Relaxed structures: I4/mmm In(110) on Cmc21 Sr2Nb2O7(010)

6 cells of In(110) on 3 of Sr2Nb2O7(010), with [1-11] along [10-1]; the film is strained by +4.7% and −2.1% in the plane and −2.0% along its normal. The learned potential PET-MAD placed the film on the substrate, for up to three pairs of terminations. DFT then relaxed up to 6 Å on each side of the interface, with the rest of the substrate held and the rest of the film rigid, and the same atoms of each slab alone.

The interface (In30Nb24O84Sr24), relaxed in r2SCAN+rVV10:
162
Lattice="3.9609 5.7132 0 -7.9218 5.7132 0 0 0 50.4" pbc="T T F"
O 0.003 1.044 7.005
O -3.958 6.757 7.005
O 0.003 6.757 7.005
O -3.958 3.892 7.383
O 0.003 3.892 7.383
O -3.958 9.605 7.383
Sr -1.979 2.408 7.694
Sr -5.94 8.121 7.694
Sr -1.979 8.121 7.694
Nb -3.956 5.456 8.277
Nb 0.005 5.456 8.277
Nb -3.956 11.169 8.277
O -5.94 5.666 8.659
O -1.979 5.666 8.659
O 1.982 5.666 8.659
O 0.002 1.749 9.686
O -3.959 7.462 9.686
O 0.002 7.462 9.686
O -3.959 4.607 10.231
O 0.002 4.607 10.231
O -3.959 10.32 10.231
Nb -3.949 2.877 11.141
Nb 0.012 2.877 11.141
Nb -3.949 8.59 11.141
Sr -5.936 5.734 11.293
Sr -1.975 5.734 11.293
Sr 1.986 5.734 11.293
O -1.979 2.993 11.376
O 1.982 2.993 11.376
O -1.979 8.706 11.376
O 0 1.424 12.482
O -3.961 7.137 12.482
O 0 7.137 12.482
O -3.961 4.28 12.898
O 0 4.28 12.898
O -3.961 9.994 12.898
O -5.941 5.855 13.993
O -1.98 5.855 13.993
O 1.981 5.855 13.993
Sr -1.98 2.875 14.068
Sr 1.981 2.875 14.068
Sr -1.98 8.588 14.068
Nb 0 0.006 14.245
Nb -3.961 5.72 14.245
Nb 0 5.72 14.245
O 0 1.74 15.162
O -3.961 7.453 15.162
O 0 7.453 15.162
O -3.961 4.558 15.665
O 0 4.558 15.665
O -3.961 10.271 15.665
O -1.98 2.883 16.718
O 1.981 2.883 16.718
O -1.98 8.596 16.718
Nb 0 2.689 17.02
Nb -3.961 8.402 17.02
Nb 0 8.402 17.02
O 0 1.18 18.031
O -3.961 6.893 18.031
O 0 6.893 18.031
Sr -5.941 5.352 18.188
Sr -1.98 5.352 18.188
Sr 1.981 5.352 18.188
O -3.961 3.9 18.433
O 0 3.899 18.433
O -3.961 9.613 18.433
O -5.941 6.756 20.274
O -1.981 6.756 20.274
O 1.981 6.756 20.274
Sr 0 2.495 20.519
Sr -3.961 8.209 20.519
Sr 0 8.209 20.519
O -1.98 4.036 20.676
O 1.981 4.036 20.676
O -1.98 9.749 20.676
Nb -5.941 5.546 21.687
Nb -1.98 5.546 21.687
Nb 1.981 5.546 21.687
O 0 0.026 21.989
O -3.961 5.739 21.989
O 0 5.739 21.989
O -1.981 1.701 23.042
O -5.941 7.414 23.042
O -1.981 7.414 23.042
O -5.941 4.597 23.545
O -1.98 4.597 23.545
O 1.981 4.597 23.545
Nb -1.98 2.863 24.463
Nb 1.981 2.863 24.463
Nb -1.98 8.576 24.463
Sr 0 0.018 24.639
Sr -3.961 5.731 24.639
Sr 0 5.731 24.639
O -3.961 2.999 24.714
O 0 2.998 24.714
O -3.961 8.712 24.714
O -5.941 7.137 25.809
O -1.98 7.137 25.809
O 1.981 7.137 25.809
O -1.98 4.28 26.225
O 1.981 4.28 26.225
O -1.98 9.994 26.225
O -0.001 0.132 27.321
O -3.961 5.837 27.34
O 0.003 5.843 27.323
Sr -3.963 2.898 27.368
Sr 0.002 2.908 27.378
Sr -3.956 8.623 27.385
Nb -5.944 5.76 27.535
Nb -1.976 5.76 27.542
Nb 1.982 5.753 27.541
O -1.975 1.787 28.458
O -5.939 7.502 28.473
O -1.988 7.495 28.471
O -5.954 4.646 29.02
O -1.968 4.646 29.032
O 1.988 4.639 29.029
O -3.96 2.907 29.988
O 0.001 2.891 30.049
O -3.953 8.607 30.044
Nb -1.98 2.667 30.337
Nb -5.93 8.393 30.357
Nb -1.96 8.41 30.366
Sr -3.934 5.386 30.91
Sr -3.954 11.072 31.044
Sr -0.017 5.328 31.09
O -5.926 6.836 31.246
O -1.959 6.848 31.261
O 1.955 6.832 31.253
O -2.036 3.915 31.728
O -1.944 9.692 31.71
O 1.992 3.936 31.755
In -2.439 2.999 33.948
In 2.01 3.6 34.102
In -5.344 4.3 34.14
In -3.334 7.303 34.304
In 0.151 0.84 34.485
In -0.446 5.61 34.62
In -2.967 5.008 36.61
In 1.849 6.058 36.645
In -5.492 6.938 36.645
In -0.809 7.986 36.637
In -3.593 9.731 36.566
In -0.274 3.162 36.671
In -1.141 1.704 39.318
In -3.781 3.608 39.318
In 0.84 4.561 39.318
In -6.422 5.513 39.318
In -1.801 6.465 39.318
In -4.441 8.369 39.318
In 1.171 2.175 41.607
In -1.47 4.079 41.607
In 3.151 5.031 41.607
In -4.11 5.984 41.607
In 0.511 6.936 41.607
In -2.13 8.84 41.607
In -1.139 1.703 43.896
In -3.78 3.607 43.896
In 0.841 4.559 43.896
In -6.421 5.511 43.896
In -1.8 6.464 43.896
In -4.44 8.368 43.896

The strained slab of I4/mmm In(110) alone (In30), relaxed in r2SCAN+rVV10:
30
Lattice="3.9609 5.7132 0 -7.9218 5.7132 0 0 0 22.4" pbc="T T F"
In -0.089 0.989 6.301
In -2.751 2.869 6.303
In 1.904 3.856 6.295
In -5.336 4.842 6.311
In -0.718 5.791 6.303
In -3.411 7.624 6.316
In -0.397 3.362 8.613
In -3.684 10.013 8.628
In -3.009 5.242 8.667
In 1.601 6.199 8.688
In -5.683 7.17 8.691
In -1.063 8.131 8.659
In 0.036 0.89 11.213
In -2.604 2.794 11.213
In 2.017 3.746 11.213
In -5.245 4.699 11.213
In -0.624 5.651 11.213
In -3.264 7.555 11.213
In -0.293 3.265 13.502
In -2.933 5.169 13.502
In 1.688 6.122 13.502
In -5.574 7.074 13.502
In -0.953 8.026 13.502
In -3.593 9.93 13.502
In 0.038 0.888 15.791
In -2.603 2.793 15.791
In 2.018 3.745 15.791
In -5.244 4.697 15.791
In -0.623 5.649 15.791
In -3.263 7.554 15.791
